Relaxed structures: Fm-3m TiN(100) on Pbcn MgTe2O5(010)

10 cells of TiN(100) on 2 of MgTe2O5(010), with [011] along [001]; the film is strained by −0.8% and −3.5% in the plane and +0.9% along its normal. The learned potential PET-MAD placed the film on the substrate, for up to three pairs of terminations. DFT then relaxed up to 6 Å on each side of the interface, with the rest of the substrate held and the rest of the film rigid, and the same atoms of each slab alone.

The interface (16 Mg, 60 N, 80 O, 32 Te and 60 Ti atoms), relaxed in r2SCAN+rVV10:
248
Lattice="5.9394 0 0 0 14.4342 0 0 0 46.08" pbc="T T F"
O 0.073 1.145 6.551
O 1.482 3.613 6.602
O 2.891 6.09 6.555
O 0.073 8.362 6.551
O 1.482 10.83 6.602
O 2.891 13.307 6.555
Mg 4.453 0.008 6.906
Mg 4.453 7.225 6.906
Te 0.037 2.694 7.568
Te 2.926 4.534 7.562
Te 0.037 9.911 7.568
Te 2.926 11.751 7.562
O 3.909 1.411 8.175
O 4.997 5.818 8.171
O 3.909 8.628 8.175
O 4.997 13.036 8.171
O 1.053 2.221 9.101
O 1.913 4.995 9.101
O 1.053 9.438 9.101
O 1.913 12.212 9.101
Te 2.944 0.961 9.717
Te 0.027 6.255 9.714
Te 2.944 8.178 9.717
Te 0.027 13.472 9.714
O 4.457 0.005 10.643
O 4.457 7.222 10.643
O 3.236 2.546 10.654
Mg 1.484 3.606 10.708
O 5.671 4.669 10.65
O 3.236 9.764 10.654
Mg 1.484 10.823 10.708
O 5.671 11.886 10.65
Mg 4.455 3.609 11.942
Mg 4.455 10.826 11.942
O 1.485 0 11.994
O 0.295 2.534 12.041
O 2.674 4.683 12.041
O 1.485 7.217 11.994
O 0.295 9.751 12.041
O 2.674 11.9 12.041
Te 0.035 0.96 12.984
Te 2.935 6.257 12.984
Te 0.035 8.177 12.984
Te 2.935 13.474 12.984
O 4.059 2.232 13.509
O 4.85 4.985 13.509
O 4.059 9.449 13.509
O 4.85 12.202 13.509
O 1.09 1.376 14.471
O 1.88 5.841 14.471
O 1.09 8.594 14.471
O 1.88 13.058 14.471
Te 3.004 2.648 14.996
Te 5.905 4.569 14.996
Te 3.004 9.865 14.996
Te 5.905 11.786 14.996
O 3.265 1.075 15.939
O 5.644 6.142 15.939
O 3.265 8.292 15.939
O 5.644 13.359 15.939
Mg 1.485 0 16.039
O 4.455 3.609 15.986
Mg 1.485 7.217 16.039
O 4.455 10.826 15.986
Mg 4.455 0 17.235
Mg 4.455 7.217 17.235
O 0.295 1.075 17.335
O 1.485 3.609 17.288
O 2.674 6.142 17.335
O 0.295 8.292 17.335
O 1.485 10.826 17.288
O 2.674 13.359 17.335
Te 0.035 2.648 18.277
Te 2.935 4.569 18.277
Te 0.035 9.865 18.277
Te 2.935 11.786 18.277
O 4.059 1.376 18.802
O 4.85 5.841 18.802
O 4.059 8.594 18.802
O 4.85 13.058 18.802
O 1.09 2.232 19.764
O 1.88 4.985 19.764
O 1.09 9.449 19.764
O 1.88 12.202 19.764
Te 3.004 0.96 20.29
Te 5.905 6.257 20.29
Te 3.004 8.177 20.29
Te 5.905 13.474 20.29
O 3.265 2.534 21.232
O 5.644 4.683 21.232
O 3.265 9.751 21.232
O 5.644 11.9 21.232
O 4.455 0 21.279
Mg 1.485 3.609 21.332
O 4.455 7.217 21.279
Mg 1.485 10.826 21.332
O 2.731 4.854 22.298
O 1.185 0.114 22.374
Mg 4.391 3.762 22.476
O 1.022 7.043 22.617
Mg 4.541 10.976 22.645
O 2.654 11.877 22.714
O 0.348 9.757 22.784
O 0.21 2.726 22.859
Te 5.872 0.949 23.43
Te 2.597 6.238 23.498
Te 5.628 8.203 23.623
Te 3.193 13.435 23.592
O 4.918 12.765 23.816
O 4.687 5.199 24.247
O 3.493 2.712 24.358
O 4.48 10.098 24.57
O 1.672 5.216 24.749
O 1.052 1.09 25.028
O 0.62 7.949 25.205
O 2.466 12.944 25.314
Te 0.769 11.431 25.516
Te 5.09 4.024 25.617
Te 2.203 2.815 25.69
Te 3.029 9.696 25.827
Mg 1.318 6.437 26.215
Mg 1.7 14.315 26.476
O 3.447 4.145 26.696
O 2.969 1.418 26.775
O 3.051 7.047 26.836
O 0.367 12.884 26.815
O 0.068 5.083 26.92
O 0.188 10.203 26.889
Ti 3.15 7.222 28.544
Ti 0.184 10.118 28.711
N 1.666 0.008 28.801
Ti 3.162 1.49 28.844
Ti 0.168 12.963 28.781
N 4.639 0.013 28.881
N 1.653 2.93 28.862
N 4.663 2.913 28.887
Ti 0.182 4.392 28.901
Ti 3.181 4.362 28.907
N 1.663 8.667 28.936
N 4.635 8.666 28.936
N 1.679 11.551 28.948
N 4.63 11.561 28.93
Ti 0.162 1.473 29.031
N 1.665 5.829 28.951
N 4.611 5.835 29.022
Ti 3.162 10.104 28.952
Ti 3.176 12.992 29.044
Ti 0.152 7.26 29.107
Ti 1.663 0.013 31.026
Ti 4.637 0.017 31.044
N 0.182 1.475 31
N 3.149 1.462 30.971
Ti 1.677 2.928 31.034
Ti 4.626 2.926 31.042
N 0.183 4.365 30.994
N 3.148 4.354 30.997
N 0.18 10.111 31.009
N 3.15 10.135 31.013
Ti 1.637 11.549 31.045
N 0.183 13.014 30.988
N 3.151 13.002 31.011
Ti 1.7 5.804 31.061
Ti 4.593 5.803 31.077
N 0.179 7.241 31.057
N 3.146 7.251 31.07
Ti 1.685 8.688 31.063
Ti 4.612 8.691 31.076
Ti 4.668 11.555 31.056
Ti 0.182 1.458 33.109
Ti 3.148 1.475 33.113
Ti 0.179 4.349 33.122
Ti 3.148 4.357 33.126
Ti 0.179 7.247 33.133
Ti 3.149 10.122 33.119
Ti 0.181 13.013 33.139
Ti 3.149 13.018 33.102
N 1.666 0.025 33.169
N 4.633 0.025 33.176
N 1.664 2.909 33.173
N 4.635 2.909 33.178
N 1.662 5.799 33.192
N 4.635 5.799 33.2
Ti 3.148 7.239 33.189
N 1.664 8.686 33.194
N 4.634 8.686 33.196
Ti 0.181 10.137 33.159
N 1.665 11.572 33.184
N 4.634 11.572 33.186
Ti 1.664 0.025 35.31
Ti 4.633 0.025 35.31
N 0.18 1.467 35.278
N 3.15 1.467 35.278
Ti 1.664 2.912 35.31
Ti 4.633 2.912 35.31
N 0.18 4.354 35.278
N 3.15 4.354 35.278
Ti 1.664 5.799 35.31
Ti 4.633 5.799 35.31
N 0.18 7.241 35.278
N 3.15 7.241 35.278
Ti 1.664 8.686 35.31
Ti 4.633 8.686 35.31
N 0.18 10.128 35.278
N 3.15 10.128 35.278
Ti 1.664 11.573 35.31
Ti 4.633 11.573 35.31
N 0.18 13.015 35.278
N 3.15 13.015 35.278
N 1.663 0.023 37.423
N 4.633 0.023 37.423
Ti 0.177 1.467 37.4
Ti 3.146 1.467 37.4
N 1.663 2.91 37.423
N 4.633 2.91 37.423
Ti 0.177 4.354 37.4
Ti 3.146 4.354 37.4
N 1.663 5.797 37.423
N 4.633 5.797 37.423
Ti 0.177 7.24 37.4
Ti 3.146 7.24 37.4
N 1.663 8.684 37.423
N 4.633 8.684 37.423
Ti 0.177 10.127 37.4
Ti 3.146 10.127 37.4
N 1.663 11.571 37.423
N 4.633 11.571 37.423
Ti 0.177 13.014 37.4
Ti 3.146 13.014 37.4
Ti 1.664 0.023 39.425
Ti 4.633 0.023 39.425
Ti 1.664 2.91 39.425
Ti 4.633 2.91 39.425
Ti 1.664 5.797 39.425
Ti 4.633 5.797 39.425
Ti 1.664 8.684 39.425
Ti 4.633 8.684 39.425
Ti 1.664 11.57 39.425
Ti 4.633 11.57 39.425
N 0.179 1.468 39.632
N 3.149 1.468 39.632
N 0.179 4.355 39.632
N 3.149 4.355 39.632
N 0.179 7.242 39.632
N 3.149 7.242 39.632
N 0.179 10.129 39.632
N 3.149 10.129 39.632
N 0.179 13.016 39.632
N 3.149 13.016 39.632

The strained slab of Fm-3m TiN(100) alone (60 N and 60 Ti atoms), relaxed in r2SCAN+rVV10:
120
Lattice="5.9394 0 0 0 14.4342 0 0 0 24" pbc="T T F"
N 1.66 0.248 6.624
N 4.63 0.248 6.624
N 1.66 3.135 6.624
N 4.63 3.135 6.624
N 1.66 6.022 6.624
N 4.63 6.021 6.624
N 1.66 8.908 6.624
N 4.63 8.908 6.624
N 1.66 11.795 6.624
N 4.63 11.795 6.624
Ti 0.176 1.691 6.815
Ti 3.145 1.691 6.815
Ti 0.176 4.578 6.815
Ti 3.145 4.578 6.815
Ti 0.175 7.465 6.815
Ti 3.145 7.465 6.815
Ti 0.176 10.352 6.815
Ti 3.145 10.352 6.815
Ti 0.176 13.239 6.815
Ti 3.145 13.239 6.815
Ti 1.66 0.248 8.849
Ti 4.63 0.248 8.848
N 0.176 1.691 8.797
N 3.145 1.691 8.797
Ti 1.66 3.135 8.849
Ti 4.63 3.135 8.849
N 0.176 4.578 8.797
N 3.145 4.578 8.797
Ti 1.66 6.022 8.849
Ti 4.63 6.022 8.849
N 0.176 7.465 8.797
N 3.145 7.465 8.797
Ti 1.66 8.908 8.849
Ti 4.63 8.908 8.849
N 0.176 10.352 8.797
N 3.145 10.352 8.797
Ti 1.66 11.795 8.849
Ti 4.63 11.795 8.849
N 0.176 13.239 8.797
N 3.145 13.239 8.797
Ti 0.176 1.691 10.897
Ti 3.145 1.691 10.897
Ti 0.175 4.578 10.897
Ti 3.145 4.578 10.897
Ti 0.175 7.465 10.897
Ti 3.145 7.465 10.897
Ti 0.176 10.352 10.897
Ti 3.145 10.352 10.897
Ti 0.175 13.239 10.897
Ti 3.145 13.239 10.897
N 1.66 0.248 10.966
N 4.63 0.248 10.966
N 1.66 3.135 10.966
N 4.63 3.135 10.966
N 1.66 6.021 10.966
N 4.63 6.022 10.966
N 1.66 8.908 10.966
N 4.63 8.908 10.966
N 1.66 11.795 10.966
N 4.63 11.795 10.966
Ti 1.66 0.248 13.084
Ti 4.63 0.248 13.084
N 0.176 1.691 13.051
N 3.146 1.691 13.051
Ti 1.66 3.135 13.084
Ti 4.63 3.135 13.084
N 0.176 4.577 13.051
N 3.146 4.577 13.051
Ti 1.66 6.022 13.084
Ti 4.63 6.022 13.084
N 0.176 7.464 13.051
N 3.146 7.464 13.051
Ti 1.66 8.909 13.084
Ti 4.63 8.909 13.084
N 0.176 10.351 13.051
N 3.146 10.351 13.051
Ti 1.66 11.796 13.084
Ti 4.63 11.796 13.084
N 0.176 13.238 13.051
N 3.146 13.238 13.051
N 1.66 0.247 15.197
N 4.63 0.247 15.197
Ti 0.173 1.69 15.174
Ti 3.143 1.69 15.174
N 1.66 3.133 15.197
N 4.63 3.133 15.197
Ti 0.173 4.577 15.174
Ti 3.143 4.577 15.174
N 1.66 6.02 15.197
N 4.63 6.02 15.197
Ti 0.173 7.464 15.174
Ti 3.143 7.464 15.174
N 1.66 8.907 15.197
N 4.63 8.907 15.197
Ti 0.173 10.351 15.174
Ti 3.143 10.351 15.174
N 1.66 11.794 15.197
N 4.63 11.794 15.197
Ti 0.173 13.237 15.174
Ti 3.143 13.237 15.174
Ti 1.66 0.246 17.198
Ti 4.63 0.246 17.198
Ti 1.66 3.133 17.198
Ti 4.63 3.133 17.198
Ti 1.66 6.02 17.198
Ti 4.63 6.02 17.198
Ti 1.66 8.907 17.198
Ti 4.63 8.907 17.198
Ti 1.66 11.794 17.198
Ti 4.63 11.794 17.198
N 0.176 1.691 17.406
N 3.146 1.691 17.406
N 0.176 4.578 17.406
N 3.146 4.578 17.406
N 0.176 7.465 17.406
N 3.146 7.465 17.406
N 0.176 10.352 17.406
N 3.146 10.352 17.406
N 0.176 13.239 17.406
N 3.146 13.239 17.406
